Relaxed structures: P6/mmm YB2(10-11) on P63/mcm Y5Si3(10-10)

10 cells of YB2(10-11) on 3 of Y5Si3(10-10), with [11-2-3] along [1-213]; the film is strained by +4.9% and −2.7% in the plane and −0.1% along its normal. The learned potential PET-MAD placed the film on the substrate, for up to three pairs of terminations. DFT then relaxed up to 6 Å on each side of the interface, with the rest of the substrate held and the rest of the film rigid, and the same atoms of each slab alone.

The interface (120 B, 36 Si and 120 Y atoms), relaxed in r2SCAN+rVV10:
276
Lattice="6.3778 8.4368 0 -12.7556 8.4368 0 0 0 40.32" pbc="T T F"
Si -1.586 2.404 6.84
Si -4.77 6.027 6.842
Si 1.608 6.027 6.842
Si -7.964 10.841 6.84
Si -1.586 10.841 6.84
Si -4.77 14.464 6.842
Y -9.567 8.442 7.25
Y -6.379 8.428 7.249
Y -3.189 8.442 7.25
Y -0.001 8.428 7.249
Y 3.188 8.442 7.25
Y -6.379 16.865 7.249
Y -4.799 3.236 7.681
Y 1.579 3.236 7.681
Y -1.613 5.195 7.679
Y -4.799 11.673 7.681
Y -7.991 13.632 7.679
Y -1.613 13.632 7.679
Y -1.597 2.166 9.64
Y -4.785 6.266 9.639
Y 1.593 6.266 9.639
Si -7.978 7.477 9.607
Si -1.6 7.477 9.607
Si 4.777 7.477 9.607
Si -11.165 9.392 9.607
Si -4.787 9.392 9.607
Si 1.591 9.392 9.607
Y -7.975 10.603 9.64
Y -1.597 10.603 9.64
Y -4.785 14.703 9.639
Y -4.788 3.198 11.394
Y 1.59 3.198 11.394
Y -1.594 5.238 11.393
Y -4.788 11.635 11.394
Y -7.972 13.675 11.393
Y -1.594 13.675 11.393
Y 0 0 12.049
Y -9.567 8.437 12.049
Y -6.378 8.437 12.049
Y -3.189 8.437 12.049
Y 0 8.437 12.049
Y 3.189 8.437 12.049
Si -1.594 2.557 12.491
Si -4.783 5.88 12.491
Si 1.594 5.88 12.491
Si -7.972 10.993 12.491
Si -1.594 10.993 12.491
Si -4.783 14.317 12.491
Si -7.972 6.775 14.041
Si -1.594 6.775 14.041
Si 4.783 6.775 14.041
Si -11.161 10.099 14.041
Si -4.783 10.099 14.041
Si 1.594 10.099 14.041
Y -6.378 4.218 14.484
Y -3.189 4.218 14.484
Y 0 4.218 14.484
Y 3.189 4.218 14.484
Y -6.378 12.655 14.484
Y -3.189 12.655 14.484
Y -11.164 7.401 15.116
Y -1.625 9.452 15.141
Y 4.776 9.482 15.067
Y -4.723 7.408 15.186
Y 1.583 7.391 15.226
Y -7.984 9.452 15.21
Y 1.5 10.547 16.795
Si -1.581 3.294 16.926
Si 1.38 5.036 16.917
Y -7.855 6.355 16.914
Y 4.766 6.368 16.883
Y -11.217 10.405 16.864
Y -4.788 10.539 16.938
Si -7.762 11.722 16.897
Si -1.64 11.76 16.898
Si -4.801 13.619 16.908
Si -4.733 5.152 16.975
Y -1.555 6.282 17.054
Y 4.438 9.283 18.393
Y -10.979 7.564 18.707
Y -1.562 9.495 18.738
Y -9.608 12.439 18.831
Y -4.5 7.417 18.981
Y 1.475 7.155 19.154
Y -7.498 9.458 19.289
Y -6.437 13.191 19.342
Si 1.696 9.959 19.395
Y -0.039 12.511 19.414
Y -3.32 12.856 19.381
Y 0.003 3.175 19.63
Y -3.237 3.963 19.551
Si -7.806 6.508 19.72
Si 4.38 6.785 19.734
Si -4.686 10.264 19.76
Si -1.456 6.921 19.882
Si -10.251 9.911 20.326
B -1.895 8.287 21.518
B -5.119 9.17 21.538
B -1.81 13.472 21.55
B -5.03 14.215 21.493
B -1.821 3.261 21.641
B -5.027 4.17 21.711
B 4.518 6.677 21.749
Y 3.577 9.199 21.743
B -8.371 10.093 21.717
B 1.351 2.495 21.753
Y -12.373 8.37 21.754
Y 0.451 5.102 21.941
Y -5.94 6.702 21.931
B 1.303 7.523 21.863
Y -9.194 7.578 21.888
Y 0.449 10.032 21.864
Y -2.696 10.875 21.852
Y -9.126 12.65 21.908
Y -2.761 5.836 22.045
Y -5.908 11.723 21.982
B -6.904 9.155 22.243
B -3.603 13.361 22.227
B -0.429 2.4 22.313
B -3.593 3.265 22.336
B -3.705 8.261 22.256
B -0.373 12.548 22.266
B -6.823 14.156 22.299
B 2.694 6.626 22.383
B -0.424 7.462 22.36
B -10.044 10.023 22.483
B -0.799 1.278 23.798
B 2.361 5.506 23.844
B -0.82 6.347 23.843
B -4.047 7.203 23.825
B -7.243 8.03 23.792
B -10.416 8.876 23.842
B 2.408 10.57 23.777
B -0.803 11.421 23.795
B -3.958 12.253 23.767
B -7.183 13.098 23.824
Y -1.73 8.837 24.141
Y 1.481 2.969 24.241
Y -1.673 3.787 24.221
Y -4.887 4.626 24.241
Y -8.079 5.472 24.173
Y 4.684 7.17 24.177
Y -4.895 9.695 24.171
Y -8.074 10.548 24.223
Y -4.888 14.75 24.154
Y 1.505 8.048 24.274
B 3.788 9.633 24.535
B -2.601 11.312 24.542
B 0.576 5.409 24.595
B -2.626 6.253 24.612
B -5.823 7.094 24.568
B -9.006 7.925 24.572
B -12.183 8.774 24.562
B 0.568 10.481 24.566
B -5.806 12.148 24.584
B -8.981 13.005 24.582
B 0.225 4.324 26.114
B -2.959 5.166 26.112
B -6.163 6.017 26.104
B -9.342 6.844 26.095
B 3.434 8.543 26.104
B 0.213 9.394 26.102
B -2.954 10.223 26.093
B -6.133 11.064 26.1
B -9.335 11.915 26.109
B -6.147 16.123 26.095
Y -0.671 1.739 26.477
Y -3.86 2.582 26.477
Y 2.518 5.957 26.477
Y -0.671 6.801 26.477
Y -3.86 7.645 26.477
Y -7.049 8.488 26.477
Y -10.238 9.332 26.477
Y -0.671 11.863 26.477
Y -3.86 12.707 26.477
Y -7.049 13.55 26.477
B 1.615 3.371 26.861
B -1.574 4.214 26.861
B -4.763 5.058 26.861
B -7.952 5.902 26.861
B 4.804 7.589 26.861
B 1.615 8.433 26.861
B -1.574 9.277 26.861
B -4.763 10.12 26.861
B -7.952 10.964 26.861
B -4.763 15.182 26.861
B 1.262 2.263 28.387
B -1.927 3.107 28.387
B -5.116 3.951 28.387
B 4.451 6.482 28.387
B 1.262 7.326 28.387
B -1.927 8.169 28.387
B -5.116 9.013 28.387
B -8.305 9.857 28.387
B -1.927 13.231 28.387
B -5.116 14.075 28.387
Y 0.36 4.739 28.77
Y -2.829 5.582 28.77
Y -6.018 6.426 28.77
Y -9.207 7.27 28.77
Y 3.548 8.957 28.77
Y 0.36 9.801 28.77
Y -2.829 10.645 28.77
Y -6.018 11.488 28.77
Y -9.207 12.332 28.77
Y -6.018 16.55 28.77
B -0.534 2.148 29.144
B -3.723 2.992 29.144
B 2.655 6.367 29.144
B -0.534 7.21 29.144
B -3.723 8.054 29.144
B -6.912 8.898 29.144
B -10.101 9.741 29.144
B -0.534 12.273 29.144
B -3.723 13.116 29.144
B -6.912 13.96 29.144
B -0.88 1.051 30.719
B 2.308 5.27 30.719
B -0.88 6.113 30.719
B -4.069 6.957 30.719
B -7.258 7.801 30.719
B -10.447 8.644 30.719
B 2.308 10.332 30.719
B -0.88 11.175 30.719
B -4.069 12.019 30.719
B -7.258 12.863 30.719
Y 1.387 2.661 31.01
Y -1.802 3.505 31.01
Y -4.99 4.349 31.01
Y 4.576 6.88 31.01
Y 1.387 7.723 31.01
Y -1.802 8.567 31.01
Y -4.99 9.411 31.01
Y -8.179 10.254 31.01
Y -1.802 13.629 31.01
Y -4.99 14.473 31.01
B 0.53 5.193 31.445
B -2.658 6.036 31.445
B -5.847 6.88 31.445
B -9.036 7.724 31.445
B -12.225 8.568 31.445
B 3.719 9.411 31.445
B 0.53 10.255 31.445
B -2.658 11.098 31.445
B -5.847 11.942 31.445
B -9.036 12.786 31.445
B 0.128 3.984 33.004
B -3.061 4.828 33.004
B -6.25 5.671 33.004
B -9.438 6.515 33.004
B 3.317 8.202 33.004
B 0.128 9.046 33.004
B -3.061 9.89 33.004
B -6.25 10.733 33.004
B -9.439 11.577 33.004
B -6.25 15.796 33.004
Y -0.744 1.383 33.476
B 1.558 3.053 33.455
B -1.631 3.896 33.455
B -4.82 4.74 33.455
B -8.009 5.584 33.455
Y 2.445 5.602 33.476
Y -0.744 6.445 33.476
Y -3.933 7.289 33.476
B 4.747 7.271 33.455
Y -7.122 8.133 33.476
B 1.558 8.115 33.455
Y -10.311 8.976 33.476
B -1.631 8.958 33.455
B -4.82 9.802 33.455
B -8.009 10.646 33.455
Y 2.445 10.664 33.476
Y -0.744 11.507 33.476
Y -3.933 12.351 33.476
Y -7.122 13.195 33.476
B -4.82 14.864 33.455

The strained slab of P6/mmm YB2(10-11) alone (120 B and 60 Y atoms), relaxed in r2SCAN+rVV10:
180
Lattice="6.3778 8.4368 0 -12.7556 8.4368 0 0 0 25.6" pbc="T T F"
B 1.339 2.462 6.999
B -1.85 3.306 6.999
B -5.039 4.15 6.999
Y 0.443 4.979 6.985
Y -2.746 5.823 6.985
Y -5.935 6.667 6.986
B 4.528 6.681 6.999
Y -9.123 7.511 6.985
B 1.339 7.524 6.999
Y -12.312 8.354 6.985
B -1.85 8.368 6.999
B -5.039 9.212 6.999
Y 3.632 9.198 6.985
Y 0.443 10.041 6.985
B -8.228 10.056 6.999
Y -2.746 10.885 6.985
Y -5.935 11.729 6.985
Y -9.124 12.572 6.985
B -1.85 13.43 6.999
B -5.039 14.274 6.999
B -0.421 2.384 7.462
B -3.61 3.228 7.462
B 2.768 6.602 7.463
B -0.421 7.446 7.463
B -3.61 8.29 7.463
B -6.798 9.133 7.463
B -9.987 9.977 7.463
B -0.42 12.508 7.462
B -3.61 13.352 7.462
B -6.798 14.196 7.462
B -0.823 1.194 8.987
B 2.366 5.412 8.987
B -0.823 6.256 8.987
B -4.012 7.099 8.987
B -7.201 7.943 8.987
B -10.39 8.787 8.987
B 2.366 10.474 8.987
B -0.823 11.318 8.987
B -4.012 12.161 8.987
B -7.201 13.005 8.987
Y 1.515 2.906 9.413
Y -1.674 3.75 9.413
Y -4.863 4.594 9.413
Y -8.052 5.437 9.413
Y 4.704 7.125 9.413
Y 1.515 7.968 9.413
Y -1.674 8.812 9.413
Y -4.863 9.656 9.413
Y -8.052 10.499 9.413
Y -4.863 14.718 9.413
B 0.59 5.342 9.726
B -2.599 6.186 9.726
B -5.788 7.03 9.725
B -8.977 7.873 9.726
B -12.166 8.717 9.726
B 3.779 9.561 9.725
B 0.59 10.404 9.725
B -2.599 11.248 9.726
B -5.788 12.092 9.725
B -8.977 12.935 9.725
B 0.242 4.26 11.281
B -2.947 5.104 11.281
B -6.136 5.948 11.281
B -9.324 6.791 11.281
B 3.431 8.479 11.281
B 0.242 9.322 11.281
B -2.947 10.166 11.281
B -6.136 11.01 11.281
B -9.324 11.853 11.281
B -6.136 16.072 11.281
Y -0.654 1.679 11.651
Y 2.535 5.897 11.651
Y -0.654 6.741 11.651
Y -3.843 7.584 11.651
Y -7.031 8.428 11.651
Y -10.22 9.272 11.651
Y 2.535 10.959 11.651
Y -0.654 11.803 11.651
Y -3.843 12.646 11.651
Y -7.031 13.49 11.651
B 1.633 3.311 12.035
B -1.556 4.154 12.035
B -4.745 4.998 12.035
B -7.934 5.841 12.035
B 4.821 7.529 12.035
B 1.633 8.373 12.035
B -1.556 9.216 12.035
B -4.745 10.06 12.035
B -7.934 10.904 12.035
B -4.745 15.122 12.035
B 1.28 2.203 13.561
B -1.909 3.047 13.561
B -5.098 3.891 13.561
B 4.469 6.422 13.561
B 1.28 7.265 13.561
B -1.909 8.109 13.561
B -5.098 8.953 13.561
B -8.287 9.796 13.561
B -1.909 13.171 13.561
B -5.098 14.015 13.561
Y 0.377 4.679 13.944
Y -2.812 5.522 13.944
Y -6.001 6.366 13.944
Y -9.19 7.21 13.944
Y 3.566 8.897 13.944
Y 0.377 9.741 13.944
Y -2.812 10.584 13.944
Y -6.001 11.428 13.944
Y -9.19 12.272 13.944
Y -6.001 16.49 13.944
B -0.517 2.088 14.318
B -3.705 2.932 14.318
B 2.672 6.307 14.318
B -0.516 7.15 14.318
B -3.705 7.994 14.318
B -6.894 8.838 14.318
B -10.083 9.681 14.318
B -0.517 12.212 14.318
B -3.705 13.056 14.318
B -6.894 13.9 14.318
B -0.863 0.991 15.893
B 2.326 5.21 15.893
B -0.863 6.053 15.893
B -4.052 6.897 15.893
B -7.241 7.74 15.893
B -10.43 8.584 15.893
B 2.326 10.272 15.893
B -0.863 11.115 15.893
B -4.052 11.959 15.893
B -7.241 12.803 15.893
Y 1.405 2.601 16.184
Y -1.784 3.445 16.184
Y -4.973 4.288 16.184
Y 4.594 6.82 16.184
Y 1.405 7.663 16.184
Y -1.784 8.507 16.184
Y -4.973 9.351 16.184
Y -8.162 10.194 16.184
Y -1.784 13.569 16.184
Y -4.973 14.413 16.184
B 0.548 5.133 16.619
B -2.641 5.976 16.619
B -5.83 6.82 16.619
B -9.019 7.664 16.619
B -12.207 8.507 16.619
B 3.737 9.351 16.619
B 0.548 10.195 16.619
B -2.641 11.038 16.619
B -5.83 11.882 16.619
B -9.019 12.726 16.619
B 0.146 3.924 18.178
B -3.043 4.767 18.178
B -6.232 5.611 18.178
B -9.421 6.455 18.178
B 3.335 8.142 18.178
B 0.146 8.986 18.178
B -3.043 9.829 18.178
B -6.232 10.673 18.178
B -9.421 11.517 18.178
B -6.232 15.735 18.178
B 1.576 2.992 18.629
B -1.613 3.836 18.629
B -4.802 4.68 18.629
B -7.991 5.523 18.629
B 4.765 7.211 18.629
B 1.576 8.055 18.629
B -1.613 8.898 18.629
B -4.802 9.742 18.629
B -7.991 10.585 18.629
B -4.802 14.804 18.629
Y -0.726 1.323 18.65
Y 2.463 5.541 18.65
Y -0.726 6.385 18.65
Y -3.915 7.229 18.65
Y -7.104 8.072 18.65
Y -10.293 8.916 18.65
Y 2.463 10.604 18.65
Y -0.726 11.447 18.65
Y -3.915 12.291 18.65
Y -7.104 13.135 18.65

The interface (120 B, 36 Si and 120 Y atoms), relaxed in r2SCAN+rVV10:
276
Lattice="6.3778 8.4368 0 -12.7556 8.4368 0 0 0 40.32" pbc="T T F"
Y 1.583 2.402 6.855
Y -7.967 6.036 6.857
Y -1.589 6.036 6.857
Y -4.795 10.839 6.855
Y 1.583 10.839 6.855
Y -7.967 14.473 6.857
Si -1.599 3.218 7.047
Si -7.977 11.655 7.047
Si -1.599 11.655 7.047
Si -4.786 5.213 7.052
Si 1.592 5.213 7.052
Si -4.786 13.65 7.052
Y -11.163 7.401 8.692
Y -4.786 7.401 8.692
Y 1.592 7.401 8.692
Y -7.974 9.471 8.69
Y -1.597 9.471 8.69
Y 4.781 9.471 8.69
Y -3.187 4.219 9.386
Y 0.001 4.215 9.388
Y 3.19 4.219 9.386
Y -6.377 12.652 9.388
Y -3.187 12.656 9.386
Y 0.001 12.652 9.388
Si -7.971 6.79 9.678
Si -1.593 6.79 9.678
Si 4.784 6.79 9.678
Si -11.155 10.083 9.675
Si -4.778 10.083 9.675
Si 1.6 10.083 9.675
Si -1.594 2.544 11.349
Si -4.784 5.892 11.35
Si 1.594 5.892 11.35
Si -7.972 10.981 11.349
Si -1.594 10.981 11.349
Si -4.784 14.329 11.35
Y 0 0 11.768
Y -9.567 8.437 11.768
Y -6.378 8.437 11.768
Y -3.189 8.437 11.768
Y 0 8.437 11.768
Y 3.189 8.437 11.768
Y -4.783 3.192 12.425
Y 1.594 3.192 12.425
Y -1.594 5.245 12.425
Y -4.783 11.629 12.425
Y -7.972 13.682 12.425
Y -1.594 13.682 12.425
Y -1.594 2.165 14.203
Y -4.783 6.272 14.203
Y 1.594 6.272 14.203
Si -7.972 7.542 14.203
Si -1.594 7.542 14.203
Si 4.783 7.542 14.203
Si -11.161 9.332 14.203
Si -4.783 9.332 14.203
Si 1.594 9.332 14.203
Y -7.972 10.602 14.203
Y -1.594 10.602 14.203
Y -4.783 14.709 14.203
Y -8.132 13.63 15.941
Y 1.413 11.662 15.999
Y -1.744 13.693 16.006
Y 1.493 3.168 16.065
Y -1.65 5.224 16.157
Y -3.126 8.453 16.391
Y -4.65 11.492 16.366
Y 0.012 8.402 16.543
Y -6.413 16.731 16.459
Y -6.398 8.18 16.617
Y 3.166 8.63 16.584
Si -1.452 11.024 16.891
Si -4.605 5.831 17.04
Y -9.577 8.64 16.974
Si -7.717 10.932 17.09
Si -4.613 14.482 17.052
Si 1.859 5.888 17.157
Si -1.253 2.487 17.336
Si 0.96 1.609 18.563
Si 3.99 6.435 18.57
Si 1.392 10.356 18.631
Si -1.493 6.947 18.684
Y -6.441 13.039 18.715
Y -6.307 4.664 19.275
Y -4.207 7.485 19.266
Y -3.037 4.278 19.433
Y -1.685 9.84 19.424
Y -9.491 11.807 19.417
Y 0.145 4.239 19.536
Y 1.238 7.705 19.53
Y -6.35 10.077 19.541
Si -7.105 7.374 19.637
Y -3.135 14.348 19.565
Y 4.081 9.102 19.679
Y -6.022 15.865 19.721
Si -4.016 11.588 19.754
B -4.454 5.278 21.468
B -7.578 6.141 21.477
B -4.364 10.339 21.477
B -7.632 11.287 21.515
B 1.923 3.688 21.634
B -1.267 4.443 21.663
Y -1.911 7.003 21.736
Y 1.161 11.125 21.709
Y -8.389 13.976 21.739
B -4.397 15.438 21.653
B 5.23 7.973 21.754
B 2.077 8.694 21.805
Y -8.482 8.75 21.821
B -1.131 9.555 21.837
Y -11.603 9.685 21.779
Y -2.044 12.106 21.924
Y -5.252 12.966 21.906
Y -5.262 7.859 21.991
Y -1.977 2.049 22.089
Y 1.237 6.195 22.093
B -6.15 5.207 22.196
B -2.895 9.432 22.242
B -6.205 10.322 22.245
B -9.37 11.248 22.2
B 0.222 3.624 22.332
B -2.986 4.412 22.253
B 0.295 8.62 22.298
B -2.994 14.548 22.28
B 3.479 7.881 22.378
B -6.152 15.421 22.355
B -0.085 2.499 23.821
B -3.363 3.343 23.813
B 3.122 6.699 23.839
B -0.138 7.512 23.825
B -3.265 8.361 23.775
B -6.546 9.235 23.77
B -9.706 10.095 23.767
B -0.107 12.596 23.762
B -3.314 13.442 23.804
B -6.508 14.319 23.807
Y -4.199 5.829 24.146
Y -7.402 6.653 24.136
Y -4.204 10.863 24.133
Y -7.394 11.746 24.144
Y 2.206 4.157 24.209
Y -1.03 4.981 24.201
Y -10.563 7.535 24.181
Y 5.403 8.389 24.257
Y 2.19 9.226 24.257
Y -0.988 10.05 24.252
B -1.917 7.441 24.547
B -8.297 9.135 24.525
B 1.266 11.676 24.53
B -1.933 2.4 24.61
B 1.265 6.58 24.612
B -5.136 8.268 24.551
B -11.468 10 24.555
B -1.932 12.494 24.565
B -5.102 13.345 24.558
B -8.269 14.202 24.566
B 0.923 5.513 26.102
B -2.272 6.357 26.082
B -5.462 7.197 26.086
B -8.642 8.044 26.078
B -11.812 8.905 26.095
B 4.111 9.741 26.11
B 0.919 10.588 26.1
B -2.275 11.424 26.092
B -5.45 12.256 26.083
B -8.631 13.104 26.087
Y 0.024 2.935 26.467
Y -3.165 3.779 26.467
Y -6.354 4.622 26.467
Y 3.213 7.153 26.467
Y 0.024 7.997 26.467
Y -3.165 8.841 26.467
Y -6.354 9.684 26.467
Y -9.542 10.528 26.467
Y -3.165 13.903 26.467
Y -6.354 14.746 26.467
B 2.311 4.567 26.851
B -0.878 5.41 26.851
B -4.067 6.254 26.851
B -7.256 7.098 26.851
B -10.445 7.942 26.851
B 5.499 8.785 26.851
B 2.311 9.629 26.851
B -0.878 10.473 26.851
B -4.067 11.316 26.851
B -7.256 12.16 26.851
B 1.958 3.459 28.377
B -1.231 4.303 28.377
B -4.42 5.147 28.377
B -7.609 5.99 28.377
B 5.147 7.678 28.377
B 1.958 8.522 28.377
B -1.231 9.365 28.377
B -4.42 10.209 28.377
B -7.609 11.053 28.377
B -4.42 15.271 28.377
Y -2.134 1.716 28.76
Y 1.055 5.935 28.76
Y -2.134 6.779 28.76
Y -5.323 7.622 28.76
Y -8.511 8.466 28.76
Y -11.7 9.31 28.76
Y 1.055 10.997 28.76
Y -2.134 11.841 28.76
Y -5.323 12.684 28.76
Y -8.511 13.528 28.76
B 0.161 3.344 29.134
B -3.028 4.188 29.134
B -6.216 5.032 29.134
B 3.35 7.563 29.134
B 0.161 8.406 29.134
B -3.027 9.25 29.134
B -6.216 10.094 29.134
B -9.405 10.938 29.134
B -3.028 14.312 29.134
B -6.216 15.156 29.134
B -0.185 2.247 30.709
B -3.374 3.091 30.709
B 3.004 6.466 30.709
B -0.185 7.309 30.709
B -3.374 8.153 30.709
B -6.563 8.997 30.709
B -9.752 9.841 30.709
B -0.185 12.372 30.709
B -3.374 13.215 30.709
B -6.563 14.059 30.709
Y 2.083 3.857 31
Y -1.106 4.701 31
Y -4.295 5.545 31
Y -7.484 6.388 31
Y -10.673 7.232 31
Y 5.272 8.076 31
Y 2.083 8.919 31
Y -1.106 9.763 31
Y -4.295 10.607 31
Y -7.484 11.45 31
B -1.963 2.17 31.435
B 1.226 6.389 31.435
B -1.963 7.233 31.435
B -5.152 8.076 31.435
B -8.341 8.92 31.435
B -11.53 9.764 31.435
B 1.226 11.451 31.435
B -1.963 12.295 31.435
B -5.152 13.138 31.435
B -8.341 13.982 31.435
B 0.824 5.18 32.994
B -2.365 6.024 32.994
B -5.554 6.867 32.994
B -8.743 7.711 32.994
B -11.932 8.555 32.994
B 4.013 9.398 32.994
B 0.824 10.242 32.994
B -2.365 11.086 32.994
B -5.554 11.93 32.994
B -8.743 12.773 32.994
B 2.254 4.249 33.445
B -0.935 5.092 33.445
B -4.124 5.936 33.445
B -7.313 6.78 33.445
B -10.502 7.623 33.445
B 5.443 8.467 33.445
B 2.254 9.311 33.445
B -0.935 10.154 33.445
B -4.124 10.998 33.445
B -7.313 11.842 33.445
Y -0.048 2.579 33.466
Y -3.237 3.423 33.466
Y -6.426 4.267 33.466
Y 3.141 6.798 33.466
Y -0.048 7.641 33.466
Y -3.237 8.485 33.466
Y -6.426 9.329 33.466
Y -9.615 10.172 33.466
Y -3.237 13.547 33.466
Y -6.426 14.391 33.466
